Relaxed structures: Au(111) on NbC(001) (rock salt structure)

The metal film is strained to fit the substrate, and the learned potential PET-MAD placed it. DFT then relaxed the substrate's upper half and the film's two nearest planes, with the rest of the film rigid.

The strained film alone (60 Au atoms), relaxed in r2SCAN+rVV10:
60
Lattice="3.1645 9.4936 0 -9.4936 3.1645 0 0 0 28.0898" pbc="T T F"
Au -1.765 1.888 14.981
Au 0.764 3.151 14.97
Au -4.089 3.362 14.968
Au -8.94 3.574 14.968
Au -1.554 4.625 14.98
Au -6.407 4.839 14.976
Au 0.974 5.894 14.968
Au -3.877 6.105 14.968
Au -1.345 7.371 14.968
Au -6.198 7.582 14.975
Au 1.185 8.636 14.97
Au -3.667 8.846 14.971
Au -1.136 10.113 14.97
Au -5.988 10.325 14.973
Au -3.456 11.589 14.975
Au -1.086 0.459 17.543
Au -3.403 1.938 17.54
Au -3.193 4.679 17.537
Au -8.047 4.891 17.546
Au -0.665 5.948 17.541
Au -5.516 6.156 17.55
Au 1.866 7.211 17.548
Au -2.987 7.421 17.547
Au -7.84 7.633 17.547
Au -5.307 8.9 17.55
Au -2.775 10.165 17.548
Au -5.096 11.643 17.549
Au -0.872 3.203 17.567
Au -5.726 3.413 17.551
Au -0.455 8.689 17.551
Au -0.222 1.759 20.047
Au -5.075 1.97 20.047
Au -2.543 3.236 20.047
Au -7.395 3.447 20.047
Au -0.011 4.501 20.047
Au -4.864 4.712 20.047
Au -2.332 5.978 20.047
Au -7.184 6.189 20.047
Au 0.2 7.244 20.047
Au -4.653 7.455 20.047
Au 2.731 8.51 20.047
Au -2.121 8.721 20.047
Au -6.973 8.932 20.047
Au 0.411 9.987 20.047
Au -4.442 10.198 20.047
Au -1.84 1.829 22.414
Au 0.692 3.095 22.414
Au -4.16 3.306 22.414
Au -9.013 3.517 22.414
Au -1.629 4.572 22.414
Au -6.481 4.783 22.414
Au 0.903 5.838 22.414
Au -3.95 6.049 22.414
Au -1.418 7.314 22.414
Au -6.27 7.525 22.414
Au 1.114 8.58 22.414
Au -3.739 8.791 22.414
Au -1.207 10.057 22.414
Au -6.059 10.268 22.414
Au -3.528 11.534 22.414

The substrate's slab alone (40 C and 40 Nb atoms), relaxed in r2SCAN+rVV10:
80
Lattice="3.1645 9.4936 0 -9.4936 3.1645 0 0 0 28.0898" pbc="T T F"
C -6.33 3.163 5.5
C -3.165 3.163 5.5
C -0.001 3.163 5.5
C -6.33 6.328 5.5
C -3.165 6.328 5.5
C -0.001 6.328 5.5
C -6.33 9.492 5.5
C -3.165 9.492 5.5
C -0.001 9.492 5.5
C 3.164 9.492 5.5
Nb -4.747 1.582 5.676
Nb -1.583 1.582 5.676
Nb -7.912 4.746 5.676
Nb -4.747 4.746 5.676
Nb -1.583 4.746 5.676
Nb 1.582 4.746 5.676
Nb -4.747 7.911 5.676
Nb -1.583 7.911 5.676
Nb 1.582 7.911 5.676
Nb -4.747 11.075 5.676
Nb 0 0 7.774
C -4.747 1.582 7.774
C -1.582 1.582 7.774
Nb -6.329 3.164 7.774
Nb -3.164 3.164 7.774
Nb 0 3.164 7.774
C -7.911 4.747 7.774
C -4.747 4.747 7.774
C -1.582 4.747 7.774
C 1.582 4.747 7.774
Nb -6.329 6.329 7.774
Nb -3.165 6.329 7.774
Nb 0 6.329 7.774
C -4.747 7.911 7.774
C -1.582 7.911 7.774
C 1.582 7.911 7.774
Nb -6.329 9.494 7.774
Nb -3.164 9.494 7.774
Nb 0 9.494 7.774
C -4.747 11.076 7.774
Nb -1.583 1.581 9.941
Nb -7.912 4.745 9.941
Nb -4.748 4.745 9.941
Nb -1.583 4.745 9.941
Nb 1.581 4.745 9.941
Nb -4.748 7.91 9.941
Nb -1.583 7.91 9.941
Nb 1.581 7.91 9.941
Nb -4.748 11.074 9.941
Nb -1.583 11.074 9.941
C -6.33 3.163 10.056
C -3.166 3.163 10.056
C -0.001 3.163 10.056
C -6.33 6.328 10.056
C -3.166 6.327 10.056
C -0.001 6.327 10.056
C -6.33 9.492 10.056
C -3.166 9.492 10.056
C -0.001 9.492 10.056
C 3.163 9.492 10.056
Nb -6.33 3.163 12.106
Nb -3.166 3.163 12.106
Nb -0.001 3.163 12.106
Nb -6.33 6.328 12.106
Nb -3.166 6.328 12.106
Nb -0.001 6.328 12.106
Nb -6.33 9.492 12.106
Nb -3.166 9.492 12.106
Nb -0.001 9.492 12.106
Nb 3.163 9.492 12.106
C -1.583 1.581 12.273
C -7.912 4.745 12.273
C -4.748 4.745 12.273
C -1.583 4.745 12.273
C 1.581 4.745 12.273
C -4.748 7.91 12.273
C -1.583 7.91 12.273
C 1.581 7.91 12.273
C -4.748 11.074 12.273
C -1.583 11.074 12.273

The strained film alone (60 Au atoms), relaxed in r2SCAN+rVV10:
60
Lattice="3.1645 9.4936 0 -9.4936 3.1645 0 0 0 28.0898" pbc="T T F"
Au -2.186 1.584 14.176
Au 0.346 2.849 14.176
Au -4.507 3.06 14.176
Au -9.359 3.271 14.176
Au -1.975 4.326 14.176
Au -6.827 4.537 14.176
Au 0.557 5.592 14.176
Au -4.296 5.803 14.176
Au -1.764 7.069 14.176
Au -6.616 7.28 14.176
Au 0.768 8.335 14.176
Au -4.085 8.546 14.176
Au -1.553 9.811 14.176
Au -6.405 10.022 14.176
Au -3.874 11.288 14.176
Au -3.801 1.646 16.756
Au -1.269 2.912 16.756
Au -6.121 3.123 16.756
Au 1.263 4.178 16.756
Au -3.59 4.389 16.756
Au -8.442 4.6 16.756
Au -1.058 5.655 16.756
Au -5.91 5.866 16.756
Au 1.473 6.92 16.756
Au -3.379 7.131 16.756
Au -0.847 8.397 16.756
Au -5.699 8.608 16.756
Au 1.684 9.663 16.756
Au -3.168 9.874 16.756
Au -5.489 11.351 16.756
Au -0.559 1.495 19.245
Au -2.88 2.972 19.245
Au -7.732 3.183 19.245
Au -0.348 4.238 19.245
Au -5.2 4.449 19.245
Au -2.669 5.715 19.245
Au -7.521 5.926 19.245
Au -0.137 6.98 19.245
Au -4.989 7.191 19.245
Au 2.394 8.246 19.245
Au -2.458 8.457 19.245
Au -7.31 8.668 19.245
Au 0.074 9.723 19.245
Au -4.779 9.934 19.245
Au -2.247 11.2 19.245
Au -2.177 1.566 21.612
Au 0.355 2.831 21.612
Au -4.497 3.042 21.612
Au -9.35 3.253 21.612
Au -1.966 4.308 21.612
Au -6.818 4.519 21.612
Au 0.566 5.574 21.612
Au -4.286 5.785 21.612
Au -1.755 7.051 21.612
Au -6.607 7.262 21.612
Au 0.777 8.317 21.612
Au -4.075 8.527 21.612
Au -1.544 9.793 21.612
Au -6.396 10.004 21.612
Au -3.864 11.27 21.612
